Relaxed point defects in Ga4Sb3As (I-42m)

Each is one defect in a periodic cell, named by the atoms that it adds and removes. Nearby atoms may have rearranged, and its site needn't be the most stable one. Unless it was free, the lattice is the bulk crystal's, which may come from another functional.

One interstitial As atom (As7Ga24Sb18, charge +2, atomic moments summing to 0.6 μB), loosely relaxed in r2SCAN+rVV10:
49
Lattice="2.9953 -8.986 -5.9851 2.9953 8.986 -5.9851 8.986 -2.9953 5.9851" pbc="T T T"
Sb 6.002 -2.978 -9.014
Sb 5.969 2.982 -8.94
Ga 7.397 -4.553 -7.474
Ga 4.599 -1.409 -7.477
Ga 10.556 -1.39 -7.452
Ga 7.366 1.398 -7.397
Ga 4.555 4.55 -7.41
As 5.87 -5.904 -6.079
Sb 8.955 -2.988 -6.02
Sb 14.933 -2.994 -5.954
As 5.96 -0.029 -5.962
As 5.964 5.965 -5.966
Sb 3.101 -2.931 -5.905
As 11.907 -0.026 -5.857
Sb 8.93 2.934 -5.924
Ga 7.222 -7.35 -4.694
Ga 10.605 -4.523 -4.64
Ga 4.575 7.427 -4.566
Ga 4.561 -4.592 -4.475
Ga 7.399 -1.445 -4.548
Ga 13.394 -1.434 -4.491
Ga 4.557 1.411 -4.537
Ga 7.387 4.568 -4.53
Ga 10.503 1.419 -4.444
As 9.436 -8.58 -3.208
Sb 8.959 -5.941 -3.137
Sb 5.953 -8.951 -3
Sb 6.016 -3.023 -2.958
Sb 11.965 -3.015 -2.987
Sb 8.94 -0.05 -2.953
Sb 2.993 0.005 -2.962
Sb 5.969 2.987 -2.987
Sb 11.977 2.977 -2.959
Ga 10.41 -1.602 -1.456
Ga 7.574 1.599 -1.463
Ga 10.424 4.445 -1.473
Ga 7.496 -4.527 -1.384
Ga 4.377 -1.638 -1.431
Ga 1.515 1.523 -1.406
Ga 10.44 -7.519 -1.116
As 9.075 -3.162 -0.086
As 8.993 3.024 -0.06
Sb 5.989 -0.01 -0.047
Sb 11.97 -0.034 -0.005
Ga 7.652 -1.767 1.275
Ga 10.45 1.649 1.34
Ga 10.423 -4.462 1.496
Sb 9.075 -0.036 2.823
Sb 5.995 -2.987 2.966

One interstitial As atom (As7Ga24Sb18, charge -2, atomic moments summing to 0.5 μB), loosely relaxed in r2SCAN+rVV10:
49
Lattice="2.9953 -8.986 -5.9851 2.9953 8.986 -5.9851 8.986 -2.9953 5.9851" pbc="T T T"
Sb 5.922 -2.852 -8.965
Sb 5.981 2.965 -8.908
Ga 7.338 -4.414 -7.462
Ga 10.456 -1.386 -7.42
Ga 4.417 4.436 -7.403
Ga 4.488 -1.4 -7.329
Ga 7.292 1.327 -7.304
As 6.016 -5.892 -6.001
Sb 8.966 2.929 -5.961
Sb 3.055 -3.153 -5.945
Sb 8.987 -2.995 -5.916
As 5.777 5.796 -5.909
As 5.911 -0.043 -5.83
Ga 8.008 -7.132 -5.272
Ga 10.627 1.338 -4.601
Ga 13.459 -1.453 -4.53
Ga 7.426 4.539 -4.548
Ga 4.657 -4.609 -4.419
Ga 10.599 -4.514 -4.409
Ga 7.467 -1.398 -4.42
Ga 4.534 1.405 -4.41
Ga 4.63 7.477 -4.449
Sb 8.953 -6.034 -3.023
Sb 11.942 2.957 -2.976
Sb 5.99 -8.799 -2.934
Sb 11.98 -2.905 -2.905
Sb 2.923 -0.012 -2.924
Sb 8.98 0.189 -2.937
Sb 5.94 3.077 -2.939
Sb 5.93 -2.909 -2.837
Ga 10.396 -7.604 -1.48
Ga 10.388 4.488 -1.477
Ga 7.524 -4.475 -1.427
Ga 10.301 -1.556 -1.435
Ga 1.573 1.639 -1.39
Ga 4.101 -1.626 -1.253
Ga 7.089 1.999 -0.836
Sb 6.959 -0.606 -0.69
As 9.045 -9.061 -0.028
As 9.145 -3.237 0.016
Sb 0.053 -0.007 0.012
Sb 11.898 -0.086 0.085
As 9.043 3.131 0.089
As 4.777 -0.526 0.843
Ga 10.53 -4.595 1.482
Ga 7.834 -1.765 1.47
Ga 10.424 1.625 1.459
Sb 5.96 -2.915 2.964
Sb 9.024 0.012 2.984

One interstitial Sb atom (As6Ga24Sb19, charge +1), relaxed in r2SCAN+rVV10:
49
Lattice="2.9953 -8.986 -5.9851 2.9953 8.986 -5.9851 8.986 -2.9953 5.9851" pbc="T T T"
Sb 6.004 -2.959 -9.052
Sb 6.043 2.953 -8.924
Ga 7.401 -4.55 -7.523
Ga 10.599 -1.325 -7.459
Ga 4.644 4.575 -7.46
Ga 4.559 -1.503 -7.439
Ga 7.375 1.348 -7.343
As 5.843 -5.899 -6.161
Sb 8.95 -2.927 -6.103
Sb 3.062 2.975 -6.094
As 5.925 -0.074 -5.939
Sb 8.966 2.931 -5.926
Sb 3.097 -2.951 -5.768
As 11.744 -0.129 -5.544
Ga 7.178 -7.365 -4.774
Ga 10.623 -4.437 -4.74
Ga 7.423 4.602 -4.56
Ga 4.582 7.487 -4.581
Ga 4.632 -4.642 -4.468
Ga 7.383 -1.488 -4.53
Ga 4.532 1.41 -4.541
Ga 13.401 -1.497 -4.368
Ga 10.381 1.439 -4.274
Sb 8.854 -5.826 -3.43
Sb 5.965 -8.914 -3
Sb 5.984 3.003 -3.037
Sb 9.73 -8.391 -2.89
Sb 6.033 -3.084 -2.927
Sb 11.947 -3.086 -2.94
Sb 8.842 -0.07 -2.863
Sb 2.967 0.018 -2.947
Sb 11.99 2.995 -2.934
Ga 7.596 -4.632 -1.468
Ga 4.392 -1.628 -1.5
Ga 10.397 -1.617 -1.453
Ga 1.448 1.612 -1.508
Ga 10.422 4.465 -1.475
Ga 7.463 1.579 -1.415
Ga 10.33 -7.617 -0.583
As 9.05 -3.209 -0.133
As 8.976 3.028 -0.104
Sb 11.926 -11.919 0.008
As 2.989 -2.976 0.005
Sb 5.888 -0.022 -0.045
Ga 7.575 -1.775 1.14
Ga 10.549 1.693 1.208
Ga 10.392 -4.406 1.511
Sb 9.284 -0.202 2.441
Sb 6.021 -2.957 2.959

One interstitial Sb atom (As6Ga24Sb19, charge +3), relaxed in r2SCAN+rVV10:
49
Lattice="2.9953 -8.986 -5.9851 2.9953 8.986 -5.9851 8.986 -2.9953 5.9851" pbc="T T T"
Sb 6.025 -0.014 -11.899
Sb 5.988 -2.998 -8.981
Sb 5.99 2.995 -8.967
As 6.137 -0.011 -8.79
Ga 7.432 -4.53 -7.37
Ga 4.297 -1.611 -7.362
Ga 10.544 -1.457 -7.354
Ga 4.567 4.55 -7.351
Ga 7.611 1.639 -7.254
As 5.998 -5.965 -5.985
As 11.905 0.043 -5.977
Sb 9.004 -3.014 -5.935
Sb 5.909 -0.016 -5.875
Ga 7.419 -7.351 -4.557
Ga 13.321 -1.357 -4.586
Ga 4.7 7.272 -4.63
Ga 4.625 -4.58 -4.518
Ga 10.546 -4.596 -4.531
Ga 7.515 -1.525 -4.42
Ga 10.592 1.399 -4.403
Ga 4.407 1.591 -4.374
Ga 7.464 4.584 -4.438
Sb 6.025 -9.014 -3.017
Sb 8.987 -5.988 -2.96
Sb 11.925 -2.961 -2.989
Sb 6.005 -3.03 -2.927
Sb 2.976 -0.034 -2.913
Sb 8.974 0.002 -2.902
Sb 5.995 3.04 -2.924
Sb 12.001 3.009 -2.889
Ga 10.356 -7.601 -1.445
Ga 7.636 -4.385 -1.415
Ga 4.478 -1.564 -1.419
Ga 10.403 -1.541 -1.35
Ga 1.597 1.586 -1.403
Ga 7.515 1.563 -1.383
Ga 10.389 4.4 -1.347
As 3.123 -3.086 -0.029
As 8.935 2.992 0.027
Sb 11.83 -6.12 0.15
As 9.002 -2.976 0.057
Sb 5.983 -0.013 0.078
Sb 11.925 0.071 0.064
Sb 6.163 -5.882 0.184
Ga 10.366 -4.391 1.517
Ga 7.594 -1.554 1.491
Ga 10.318 1.607 1.462
Sb 6.039 -2.957 3.071
Sb 8.996 0.001 3.059

One interstitial Sb atom (As6Ga24Sb19, charge -1), relaxed in r2SCAN+rVV10:
49
Lattice="2.9953 -8.986 -5.9851 2.9953 8.986 -5.9851 8.986 -2.9953 5.9851" pbc="T T T"
Sb 6.064 -3.05 -8.93
Sb 8.931 -0.025 -8.863
Sb 6.004 3.012 -8.934
Ga 4.64 -1.449 -7.428
Ga 10.64 -1.393 -7.417
Ga 7.385 1.419 -7.351
Ga 4.507 4.513 -7.414
Ga 7.503 -4.569 -7.339
Sb 3.166 -8.879 -5.956
Sb 8.998 2.993 -5.973
Sb 9.061 -2.957 -5.939
As 5.973 0.004 -5.934
Sb 2.985 2.945 -5.948
As 5.905 5.853 -5.903
As 5.913 -5.743 -5.846
Ga 10.646 -4.587 -4.573
Ga 10.635 1.425 -4.607
Ga 4.447 -4.394 -4.488
Ga 7.422 -1.401 -4.513
Ga 13.467 -1.412 -4.539
Ga 4.549 1.375 -4.463
Ga 7.376 4.471 -4.463
Ga 4.58 7.388 -4.504
Ga 7.126 -7.316 -4.433
Sb 9.044 -6.104 -3.089
Sb 2.878 -0.12 -3.083
Sb 9.13 -0.031 -3.056
Sb 12.062 -3.019 -2.994
Sb 5.99 -2.965 -2.939
Sb 6.049 2.862 -2.83
Ga 7.576 -4.535 -1.56
Ga 10.522 -7.632 -1.524
Ga 10.465 -1.628 -1.454
Ga 8.04 1.702 -1.472
Ga 10.618 4.63 -1.502
Ga 4.2 -1.783 -1.45
Ga 1.852 1.606 -1.328
Sb 4.854 0.54 -0.654
Sb 11.949 -5.951 -0.054
As 8.975 -3.093 -0.143
As 9.091 -8.962 -0.016
As 9.302 3.227 -0.024
Sb 7.197 0.58 0.701
Ga 10.325 -4.454 1.295
Ga 7.819 -1.749 1.479
Ga 10.445 1.573 1.454
Sb 6.015 -2.966 2.939
Sb 9.019 -5.985 2.969
Sb 9.209 -0.123 3.086

One interstitial Sb atom (As6Ga24Sb19, charge -3), loosely relaxed in r2SCAN+rVV10:
49
Lattice="2.9953 -8.986 -5.9851 2.9953 8.986 -5.9851 8.986 -2.9953 5.9851" pbc="T T T"
Sb 5.938 -2.885 -8.999
Sb 5.974 2.961 -8.898
Sb 8.92 0.141 -8.784
Ga 7.355 -4.475 -7.535
Ga 10.454 -1.444 -7.372
Ga 4.425 4.443 -7.392
Ga 4.52 -1.459 -7.333
Ga 7.241 1.352 -7.231
As 5.954 -5.851 -6.041
Sb 3.008 -3.142 -5.931
Sb 8.992 -3.104 -5.935
Sb 8.956 2.956 -5.94
As 5.812 5.832 -5.947
As 5.898 -0.09 -5.804
Ga 8.016 -6.877 -5.259
Ga 10.656 1.342 -4.652
Ga 7.509 -1.484 -4.486
Ga 13.463 -1.476 -4.516
Ga 7.403 4.562 -4.535
Ga 4.647 7.483 -4.45
Ga 4.633 -4.602 -4.43
Ga 10.602 -4.556 -4.363
Ga 4.516 1.387 -4.415
Sb 9.057 0.076 -3.061
Sb 11.931 2.944 -2.968
Sb 5.985 3.014 -2.965
Sb 8.912 -5.997 -2.936
Sb 12.022 -2.954 -2.886
Sb 5.951 -2.942 -2.883
Sb 2.926 -0.026 -2.913
Ga 10.392 -7.615 -1.488
Ga 10.323 -1.599 -1.473
Ga 7.519 -4.425 -1.377
Ga 1.554 1.624 -1.405
Ga 10.377 4.458 -1.444
Ga 4.222 -1.621 -1.298
Sb 7.085 -0.464 -0.883
Ga 6.975 2.108 -0.703
As 9.072 -9.085 -0.037
Sb 0.059 -0.013 0.02
As 9.1 -3.165 0.053
Sb 11.898 -0.107 0.058
As 9.037 3.103 0.115
Sb 4.827 -0.44 0.975
Ga 7.707 -1.632 1.385
Ga 10.423 1.589 1.446
Ga 10.482 -4.566 1.481
Sb 5.978 -2.931 2.983
Sb 9.003 0.006 2.97

One interstitial Sb atom (As6Ga24Sb19, charge +2, atomic moments summing to 0.6 μB), relaxed in r2SCAN+rVV10:
49
Lattice="2.9953 -8.986 -5.9851 2.9953 8.986 -5.9851 8.986 -2.9953 5.9851" pbc="T T T"
Sb 6.036 -0.018 -11.88
Sb 5.958 -2.955 -8.981
As 6.002 0.062 -8.961
Sb 6.021 2.976 -8.949
Ga 7.403 -4.495 -7.377
Ga 4.273 -1.537 -7.402
Ga 10.617 -1.463 -7.38
Ga 7.688 1.517 -7.353
Ga 4.591 4.517 -7.326
As 6.032 -5.966 -5.954
Sb 8.994 -2.974 -5.97
As 11.926 0.046 -5.976
Sb 5.913 0.003 -5.932
Ga 7.488 -7.376 -4.555
Ga 10.481 -4.586 -4.552
Ga 4.623 -4.584 -4.52
Ga 13.256 -1.363 -4.526
Ga 4.749 7.325 -4.55
Ga 7.484 -1.506 -4.44
Ga 10.595 1.405 -4.415
Ga 4.422 1.547 -4.381
Ga 7.479 4.566 -4.428
Sb 6.148 -9 -2.996
Sb 11.796 -2.967 -2.981
Sb 8.988 -5.979 -2.943
Sb 6.007 -3.036 -2.92
Sb 2.963 -0.028 -2.885
Sb 8.958 0.023 -2.922
Sb 12.023 2.973 -2.868
Sb 5.958 3.056 -2.921
Sb 9.073 5.98 -2.895
Ga 10.377 -7.582 -1.429
Ga 7.611 -4.405 -1.38
Ga 4.467 -1.579 -1.407
Ga 1.6 1.618 -1.374
Ga 7.52 1.591 -1.413
Ga 10.336 -1.533 -1.345
Ga 10.414 4.362 -1.327
As 3.12 -3.085 0.012
Sb 6.021 -0.014 0.044
As 8.92 2.994 0.047
Sb 11.867 -6.093 0.14
As 8.989 -2.991 0.086
Sb 11.918 0.039 0.064
Sb 6.117 -5.927 0.166
Ga 10.374 -4.411 1.534
Ga 7.589 -1.563 1.508
Ga 10.343 1.61 1.459
Sb 9 0.014 3.061

One interstitial Sb atom (As6Ga24Sb19, charge -2, atomic moments summing to 0.5 μB), loosely relaxed in r2SCAN+rVV10:
49
Lattice="2.9953 -8.986 -5.9851 2.9953 8.986 -5.9851 8.986 -2.9953 5.9851" pbc="T T T"
Sb 6.031 -0.011 -11.938
Sb 5.902 -2.915 -8.986
Sb 5.964 2.996 -8.904
Sb 8.896 0.132 -8.82
Ga 7.34 -4.478 -7.517
Ga 10.439 -1.433 -7.377
Ga 4.448 4.487 -7.375
Ga 4.525 -1.444 -7.335
Ga 7.245 1.388 -7.261
As 5.951 -5.882 -6.033
Sb 2.993 -3.108 -5.94
Sb 8.985 -3.093 -5.932
Sb 8.962 2.965 -5.949
As 5.84 5.873 -5.911
As 5.918 -0.067 -5.826
Ga 8.017 -6.897 -5.218
Ga 10.667 1.391 -4.638
Ga 4.598 -4.598 -4.47
Ga 7.522 -1.446 -4.49
Ga 13.452 -1.445 -4.519
Ga 7.412 4.556 -4.524
Ga 10.612 -4.548 -4.379
Ga 4.521 1.386 -4.426
Ga 4.59 7.463 -4.424
Sb 9.083 0.095 -3.039
Sb 5.953 3.036 -2.987
Sb 11.945 2.974 -2.957
Sb 8.949 -5.992 -2.935
Sb 5.983 -2.979 -2.932
Sb 12.034 -2.952 -2.903
Sb 2.974 -0.04 -2.887
Sb 8.961 6.006 -2.945
Ga 10.398 -7.62 -1.481
Ga 10.365 -1.586 -1.48
Ga 7.539 -4.442 -1.389
Ga 1.556 1.596 -1.416
Ga 10.384 4.426 -1.402
Ga 4.293 -1.67 -1.31
Sb 7.031 -0.501 -0.968
Ga 6.924 2.101 -0.758
As 9.045 -9.062 -0.029
As 9.095 -3.136 0.034
Sb 11.917 -0.086 0.063
As 9.002 3.06 0.102
Sb 4.93 -0.484 1.067
Ga 7.652 -1.683 1.404
Ga 10.395 1.565 1.446
Ga 10.48 -4.527 1.495
Sb 8.98 -0.029 2.962

Sb in place of one Ga atom (As16Ga63Sb49, charge +2), relaxed in r2SCAN+rVV10:
128
Lattice="0 -11.9814 -11.9701 -11.9814 0 -11.9701 11.9814 0 -11.9701" pbc="T T T"
Sb 1.433 -10.556 -31.399
Ga 4.62 -10.63 -28.426
Ga -1.464 -10.51 -28.431
Ga 1.353 -7.364 -28.428
Sb -0.006 -8.983 -26.898
Ga -4.416 -10.395 -25.379
Ga 1.574 -10.408 -25.358
Ga 7.561 -10.425 -25.381
Ga -1.591 -7.552 -25.361
Ga 4.412 -7.571 -25.369
Ga 1.558 -4.423 -25.383
As -2.999 -8.988 -23.932
As 2.995 -8.987 -23.932
Sb -5.99 -5.993 -23.937
Sb 0.001 -5.995 -23.932
Ga 10.365 -10.455 -22.54
Ga -1.574 -10.401 -22.491
Ga 4.411 -10.411 -22.492
Ga -7.516 -10.34 -22.543
Ga -4.407 -7.553 -22.498
Ga 1.572 -7.571 -22.491
Ga 7.557 -7.577 -22.497
Ga -1.585 -4.421 -22.504
Ga 4.408 -4.426 -22.497
Ga 1.532 -1.62 -22.542
Sb 2.998 -5.998 -20.95
Sb -5.967 -8.984 -20.938
Sb -0.001 -8.987 -20.945
Sb 5.984 -8.986 -20.95
Sb -2.993 -5.988 -20.944
Sb -5.988 -2.996 -20.946
Sb 0.001 -3.013 -20.947
Ga -4.545 -10.56 -19.392
Ga 1.422 -10.559 -19.396
Ga 7.392 -10.563 -19.401
Ga -7.37 -7.372 -19.428
Ga -1.421 -7.414 -19.398
Ga 4.565 -7.417 -19.393
Ga -4.567 -4.567 -19.398
Ga 1.421 -4.589 -19.4
Ga 7.411 -4.572 -19.381
Ga -1.465 -1.468 -19.429
Ga 10.507 -7.367 -19.332
Ga 4.619 -1.475 -19.332
Sb 2.995 -8.988 -17.955
As 0 -5.996 -17.958
As 5.986 -5.995 -17.959
Sb -8.983 -2.992 -17.951
Sb -2.988 -8.984 -17.949
Sb 8.958 -8.988 -17.949
As -5.981 -5.983 -17.943
Sb -3.003 -3.006 -17.933
Sb 2.996 -3.023 -17.949
As -0.088 -0.086 -17.856
Sb -8.893 -8.896 -17.822
Ga -1.415 -10.568 -16.516
Ga 4.571 -10.562 -16.519
Ga -4.562 -7.414 -16.509
Ga 1.422 -7.412 -16.518
Ga 7.398 -7.398 -16.499
Ga -7.413 -4.565 -16.511
Ga -1.413 -4.585 -16.51
Ga 4.585 -4.582 -16.497
Ga 10.549 -4.56 -16.495
Ga 1.472 -1.464 -16.461
Ga -4.583 -1.416 -16.514
Ga 7.424 -1.434 -16.494
Sb -2.989 -11.98 -14.963
Sb -5.989 -8.978 -14.956
Sb -0.002 -8.983 -14.974
Sb 5.99 -8.993 -14.969
Sb -8.977 -5.992 -14.957
Sb -2.995 -5.992 -14.959
Sb 2.991 -5.992 -14.967
Sb 8.983 -5.991 -14.959
Sb -5.989 -2.999 -14.963
Sb -0.011 -3.005 -14.954
Sb 5.992 -2.999 -14.958
Sb -3.006 -0.014 -14.954
Sb 3 -0.008 -14.926
Ga 1.577 -10.408 -13.443
Ga -1.57 -7.572 -13.417
Ga 4.432 -7.551 -13.428
Ga -4.416 -4.418 -13.41
Ga 1.586 -4.417 -13.409
Ga 7.563 -4.421 -13.406
Ga -7.568 -1.574 -13.419
Ga -1.569 -1.57 -13.4
Ga 4.43 -1.592 -13.389
Ga 10.398 -1.586 -13.418
Sb 0.007 -11.979 -11.993
As -3.007 -8.983 -11.984
As 2.998 -8.984 -12.004
Sb -5.99 -5.993 -11.971
Sb -0.011 -5.983 -11.976
As -8.979 -3.01 -11.987
As -2.994 -2.997 -11.974
As 2.994 -3.001 -11.962
As 8.985 -2.998 -11.972
Sb -5.981 -0.015 -11.976
Sb 0 -0.001 -11.959
Sb 5.989 -0.001 -11.961
Ga 1.64 -7.52 -10.572
Ga -1.572 -4.402 -10.521
Ga 4.428 -4.411 -10.529
Ga -4.398 -1.576 -10.522
Ga 1.582 -1.575 -10.521
Ga 7.562 -1.587 -10.534
Sb -0.113 -8.845 -9.089
Sb -8.838 -0.116 -9.094
Sb -3.005 -5.985 -8.994
Sb 2.999 -5.972 -8.969
Sb -5.982 -3.008 -8.993
Sb 0 -2.989 -8.976
Sb -2.987 -0.002 -8.978
Sb 2.996 -0.001 -8.975
Sb 8.97 -0.003 -8.977
Ga 1.422 -4.55 -7.423
Ga -1.42 -1.421 -7.419
Ga 4.568 -1.424 -7.429
As -0.005 -5.963 -5.981
Sb -2.994 -2.996 -5.985
As -5.959 -0.006 -5.981
As 0.002 0.001 -5.99
As 5.986 -0.003 -5.99
Ga 1.416 -1.417 -4.547
Sb 0.003 -2.991 -2.996
Sb 3.001 -0.006 -3.004

One Sb vacancy (As16Ga64Sb47, charge +3), relaxed in r2SCAN+rVV10:
127
Lattice="0 -11.9814 -11.9701 -11.9814 0 -11.9701 11.9814 0 -11.9701" pbc="T T T"
Ga 1.68 -10.813 -31.064
Sb -3.015 -9.056 -29.867
Sb 3.005 -8.931 -29.855
Ga -1.399 -10.573 -28.398
Ga 4.57 -10.61 -28.444
Ga 1.388 -7.406 -28.395
Sb -5.97 -9.01 -26.943
Sb -0.002 -8.994 -26.875
Sb 5.959 -8.973 -26.942
Sb -3.002 -5.997 -26.905
Ga -4.409 -10.406 -25.364
Ga 7.512 -10.438 -25.421
Ga 4.399 -7.574 -25.364
Ga 1.562 -4.422 -25.365
Ga 1.577 -10.428 -25.345
Ga -1.585 -7.563 -25.35
As -8.941 -9.03 -23.995
As -2.994 -8.995 -23.924
As 2.986 -8.991 -23.926
Sb -5.978 -6.002 -23.925
Sb 0.001 -5.997 -23.925
Sb 5.976 -5.983 -23.942
As -2.994 -2.996 -23.933
Ga 10.148 -10.661 -22.796
Ga -7.514 -10.388 -22.492
Ga -1.579 -10.412 -22.478
Ga 4.392 -10.419 -22.492
Ga -4.396 -7.568 -22.486
Ga 1.567 -7.579 -22.48
Ga 7.507 -7.589 -22.493
Ga -1.581 -4.425 -22.498
Ga 4.397 -4.418 -22.488
Ga 1.559 -1.625 -22.492
Sb 5.978 -2.998 -20.954
Sb -5.96 -8.997 -20.936
Sb -0.007 -8.995 -20.938
Sb 5.951 -8.987 -20.944
Sb -8.988 -5.999 -20.885
Sb -2.991 -5.991 -20.945
Sb 2.987 -5.995 -20.948
Sb -5.99 -3.002 -20.938
Sb 0.001 -3.025 -20.947
Sb -2.996 -0.004 -20.896
Ga -4.565 -10.579 -19.377
Ga 1.417 -10.567 -19.396
Ga 7.358 -10.549 -19.405
Ga -7.364 -7.44 -19.389
Ga -1.428 -7.423 -19.395
Ga 4.545 -7.411 -19.387
Ga -4.562 -4.575 -19.4
Ga 1.42 -4.589 -19.388
Ga 7.396 -4.558 -19.373
Ga -1.402 -1.472 -19.396
Ga 4.556 -1.437 -19.375
Ga 10.288 -7.164 -19.101
Sb -3.001 -8.993 -17.952
Sb 2.99 -8.996 -17.953
As -5.989 -5.987 -17.955
As -0.009 -6 -17.962
As 5.984 -6 -17.961
As -5.994 -0.012 -17.96
As 5.975 -0.006 -17.955
As -11.96 -5.953 -17.896
Sb -8.983 -2.998 -17.948
Sb -3.001 -3.001 -17.947
Sb 2.987 -3.014 -17.949
Sb 8.973 -2.991 -17.945
As -0.034 -0.048 -17.895
Ga -1.428 -10.578 -16.529
Ga 4.575 -10.562 -16.525
Ga -4.58 -7.422 -16.523
Ga 1.419 -7.408 -16.529
Ga 7.392 -7.383 -16.488
Ga -7.409 -4.573 -16.512
Ga -1.418 -4.583 -16.52
Ga 4.579 -4.575 -16.509
Ga 10.521 -4.537 -16.461
Ga 1.44 -1.472 -16.459
Ga -4.573 -1.421 -16.514
Ga 7.383 -1.429 -16.502
Sb -0.006 -8.991 -15.001
Sb -3.021 -5.982 -14.984
Sb 2.998 -6.004 -14.979
Sb -5.992 -2.995 -14.968
Sb 5.984 -3.007 -14.954
Sb -8.97 -0.018 -14.988
Sb -8.979 -5.977 -14.947
Sb -11.971 -2.985 -14.948
Sb -0.021 -3.023 -14.939
Sb -3.009 -0.02 -14.943
Sb 2.987 -0.021 -14.928
Ga 1.582 -10.399 -13.49
Ga -1.589 -7.58 -13.485
Ga 4.462 -7.544 -13.448
Ga -4.427 -4.421 -13.412
Ga 1.606 -4.424 -13.425
Ga 7.555 -4.412 -13.398
Ga -7.564 -1.575 -13.413
Ga -1.572 -1.577 -13.391
Ga 4.419 -1.601 -13.393
Ga 10.37 -1.582 -13.432
As -3.051 -8.95 -12.026
Sb -0.068 -5.986 -12.002
As -8.984 -2.997 -11.979
As -3.012 -2.997 -11.974
As 2.991 -3.014 -11.954
Sb -11.924 -0.015 -12.013
Sb -5.987 -0.013 -11.972
Sb 5.975 -0.006 -11.958
Sb -0.007 -0.01 -11.948
Ga 1.827 -7.32 -10.816
Ga -1.573 -4.369 -10.516
Ga 4.427 -4.426 -10.531
Ga -4.415 -1.578 -10.513
Ga 1.581 -1.58 -10.524
Ga 7.556 -1.584 -10.541
Sb -3.013 -5.989 -9.03
Sb -0.009 -2.975 -8.972
Sb -8.989 0.001 -9.033
Sb -3.002 -0.008 -8.971
Sb 2.989 -0.011 -8.973
Ga 1.394 -4.528 -7.422
Ga -1.437 -1.42 -7.412
Ga 4.563 -1.427 -7.432
As -0.003 -0.007 -5.993
Ga 1.41 -1.421 -4.552
Sb -3.009 -0.001 -3.01

Ga in place of one Sb atom (As16Ga65Sb47, charge -2), relaxed in r2SCAN+rVV10:
128
Lattice="0 -11.9814 -11.9701 -11.9814 0 -11.9701 11.9814 0 -11.9701" pbc="T T T"
Ga 1.423 -10.557 -31.401
Sb 2.988 -8.993 -29.929
Ga -1.418 -10.566 -28.492
Ga 4.573 -10.557 -28.485
Ga 1.422 -7.407 -28.487
Sb -0.003 -8.985 -26.937
Sb 5.993 -8.99 -26.927
Sb 2.986 -5.986 -26.928
Ga -4.428 -10.415 -25.377
Ga 1.573 -10.406 -25.383
Ga 7.599 -10.407 -25.393
Ga -1.571 -7.558 -25.376
Ga 4.421 -7.556 -25.383
Ga 1.569 -4.382 -25.393
As -3.001 -8.985 -23.942
As 2.996 -8.983 -23.941
As 9.011 -9.01 -23.924
Sb -0.004 -5.973 -23.939
Sb 5.989 -5.99 -23.926
As 2.965 -2.969 -23.923
Ga 10.535 -10.532 -22.641
Ga 1.439 -1.449 -22.639
Ga -7.601 -10.402 -22.483
Ga -1.581 -10.404 -22.494
Ga 4.422 -10.411 -22.502
Ga -4.419 -7.564 -22.489
Ga 1.57 -7.557 -22.502
Ga 7.582 -7.583 -22.518
Ga -1.585 -4.386 -22.484
Ga 4.396 -4.397 -22.518
Sb 9.015 -11.948 -20.981
Sb 5.996 -8.988 -20.951
Sb 11.947 -9.014 -20.978
Sb 2.993 -5.984 -20.951
Sb 8.986 -5.997 -20.952
Sb 0.029 -2.97 -20.977
Sb 2.962 -0.034 -20.98
Sb -5.995 -8.991 -20.948
Sb -0.001 -8.985 -20.948
Sb -2.993 -5.989 -20.946
Sb 5.981 -2.994 -20.95
Ga -4.57 -10.554 -19.388
Ga 1.42 -10.559 -19.386
Ga 7.426 -10.585 -19.414
Ga -7.416 -7.415 -19.393
Ga -1.43 -7.416 -19.388
Ga 4.563 -7.417 -19.401
Ga 10.58 -7.427 -19.412
Ga -4.571 -4.569 -19.393
Ga 1.396 -4.556 -19.412
Ga 7.416 -4.564 -19.401
Ga -1.428 -1.426 -19.432
Ga 4.55 -1.399 -19.413
As 5.989 -11.979 -17.96
Sb 8.985 -8.989 -17.967
As -5.994 -5.991 -17.953
As -0.001 -5.991 -17.96
As 5.989 -5.99 -17.96
Sb -2.993 -2.991 -17.96
Sb 2.992 -2.996 -17.965
As -0.002 -0.001 -17.976
Sb -2.989 -8.996 -17.938
Sb 2.996 -8.984 -17.941
Sb 8.983 -2.997 -17.94
Ga -1.419 -10.565 -16.473
Ga 4.561 -10.588 -16.496
Ga -4.573 -7.411 -16.509
Ga 1.392 -7.418 -16.497
Ga 7.412 -7.415 -16.512
Ga -7.414 -4.57 -16.508
Ga -1.426 -4.574 -16.517
Ga 4.566 -4.567 -16.511
Ga 10.586 -4.562 -16.495
Ga -4.577 -1.425 -16.516
Ga 1.414 -1.416 -16.522
Ga 7.416 -1.393 -16.497
Sb 5.985 -8.986 -14.965
Sb -2.993 -5.994 -14.96
Sb 2.993 -5.994 -14.965
Sb 8.985 -5.988 -14.965
Sb -5.999 -2.988 -14.958
Sb 0 -2.997 -14.967
Sb 5.994 -2.994 -14.965
Sb -2.998 -0.001 -14.966
Sb 2.994 0 -14.966
Sb 2.957 -11.937 -14.936
Sb 0.041 -9.019 -14.938
Sb 11.934 -2.961 -14.935
Sb 9.016 -0.042 -14.937
Ga -1.575 -7.598 -13.426
Ga 4.405 -7.575 -13.397
Ga -4.426 -4.423 -13.414
Ga 1.567 -4.425 -13.405
Ga 7.57 -4.411 -13.397
Ga -7.605 -1.572 -13.423
Ga -1.576 -1.576 -13.412
Ga 4.424 -1.568 -13.406
Ga 1.446 -10.53 -13.256
Ga 10.521 -1.454 -13.256
As 2.978 -9.001 -11.99
Sb 0 -6.01 -11.969
Sb 5.989 -5.993 -11.972
As -3.001 -2.998 -11.972
As 2.996 -2.997 -11.972
As 8.995 -2.984 -11.99
Sb -6.012 0.001 -11.969
Sb -0.001 0 -11.969
Sb 6.01 -0.002 -11.969
Ga 11.975 -0.004 -11.973
Ga 1.58 -7.597 -10.512
Ga -1.573 -4.424 -10.533
Ga 4.416 -4.418 -10.519
Ga -4.426 -1.572 -10.532
Ga 1.576 -1.578 -10.523
Ga 7.596 -1.581 -10.512
Sb 2.99 -5.992 -8.976
Sb -0.004 -2.997 -8.976
Sb 5.991 -2.991 -8.977
Sb -2.999 -0.001 -8.976
Sb 2.996 0.001 -8.976
Ga 1.426 -4.567 -7.417
Ga -1.423 -1.421 -7.415
Ga 4.565 -1.429 -7.417
As -0.005 -5.991 -5.989
Sb 2.983 -2.986 -5.966
As -5.995 -0.002 -5.99
As -0.002 0.001 -5.975
Ga 1.412 -1.416 -4.501
